Relaxed crystal structures

LiLaGe2 (Pnma), relaxed in r2SCAN+rVV10:
{"group": "Pnma", "cell": {"a": 7.841, "b": 4.005, "c": 10.881}, "sites": [["Li", "4c", 0.0057, 0.25, 0.1117], ["La", "4c", 0.3599, 0.25, 0.8666], ["Ge", "4c", 0.2835, 0.25, 0.5708], ["Ge", "4c", 0.34, 0.25, 0.181]]}

LiSrGe2 (Pnma), relaxed in r2SCAN+rVV10:
{"group": "Pnma", "cell": {"a": 8.163, "b": 3.99, "c": 11.161}, "sites": [["Li", "4c", 0.0003, 0.25, 0.1127], ["Sr", "4c", 0.3661, 0.25, 0.8659], ["Ge", "4c", 0.2808, 0.25, 0.5676], ["Ge", "4c", 0.3283, 0.25, 0.1761]]}

LiSrGe2 (Pnma), relaxed in r2SCAN+rVV10:
{"group": "Pnma", "cell": {"a": 7.134, "b": 4.447, "c": 11.518}, "sites": [["Li", "4c", 0.3759, 0.25, 0.0607], ["Sr", "4c", 0.3633, 0.25, 0.3563], ["Ge", "4c", 0.4634, 0.25, 0.8389], ["Ge", "4c", 0.8077, 0.25, 0.855]]}

NaBaGe2 (Pnma), relaxed in r2SCAN+rVV10:
{"group": "Pnma", "cell": {"a": 9.086, "b": 4.069, "c": 12.04}, "sites": [["Na", "4c", 0.9987, 0.25, 0.1105], ["Ba", "4c", 0.3706, 0.25, 0.8652], ["Ge", "4c", 0.2574, 0.25, 0.5706], ["Ge", "4c", 0.3302, 0.25, 0.1733]]}

Ba2GeS (Pnma), relaxed in r2SCAN+rVV10:
{"group": "Pnma", "cell": {"a": 18.234, "b": 4.427, "c": 6.425}, "sites": [["Ba", "4c", 0.1745, 0.25, 0.9224], ["Ba", "4c", 0.9148, 0.25, 0.6063], ["Ge", "4c", 0.9799, 0.25, 0.1055], ["S", "4c", 0.2028, 0.25, 0.4229]]}

Ba2GeP (Pnma), relaxed in r2SCAN+rVV10:
{"group": "Pnma", "cell": {"a": 19.031, "b": 4.394, "c": 6.634}, "sites": [["Ba", "4c", 0.1907, 0.25, 0.9281], ["Ba", "4c", 0.9188, 0.25, 0.5888], ["Ge", "4c", 0.989, 0.25, 0.0968], ["P", "4c", 0.19, 0.25, 0.4333]]}

BaMgGe2 (Pnma), relaxed in PBEsol:
{"group": "Pnma", "cell": {"a": 7.51, "b": 4.553, "c": 11.79}, "sites": [["Mg", "4c", 0.3745, 0.25, 0.0627], ["Ba", "4c", 0.3681, 0.25, 0.3562], ["Ge", "4c", 0.4589, 0.25, 0.8378], ["Ge", "4c", 0.8018, 0.25, 0.8554]]}

Ba2GeBr (Pnma), relaxed in r2SCAN+rVV10:
{"group": "Pnma", "cell": {"a": 18.3, "b": 4.65, "c": 6.566}, "sites": [["Ba", "4c", 0.1499, 0.25, 0.8948], ["Ba", "4c", 0.9228, 0.25, 0.6209], ["Ge", "4c", 0.9826, 0.25, 0.1079], ["Br", "4c", 0.2132, 0.25, 0.3933]]}

LiCaGe2 (Pnma), relaxed in r2SCAN+rVV10:
{"group": "Pnma", "cell": {"a": 7.982, "b": 3.896, "c": 10.668}, "sites": [["Li", "4c", 0.0065, 0.25, 0.111], ["Ca", "4c", 0.3673, 0.25, 0.8643], ["Ge", "4c", 0.2717, 0.25, 0.5634], ["Ge", "4c", 0.3385, 0.25, 0.1788]]}

LiCaGe2 (Pnma), relaxed in PBEsol:
{"group": "Pnma", "cell": {"a": 7.922, "b": 3.891, "c": 10.605}, "sites": [["Li", "4c", 0.0083, 0.25, 0.1104], ["Ca", "4c", 0.3662, 0.25, 0.8639], ["Ge", "4c", 0.2701, 0.25, 0.5619], ["Ge", "4c", 0.3404, 0.25, 0.18]]}
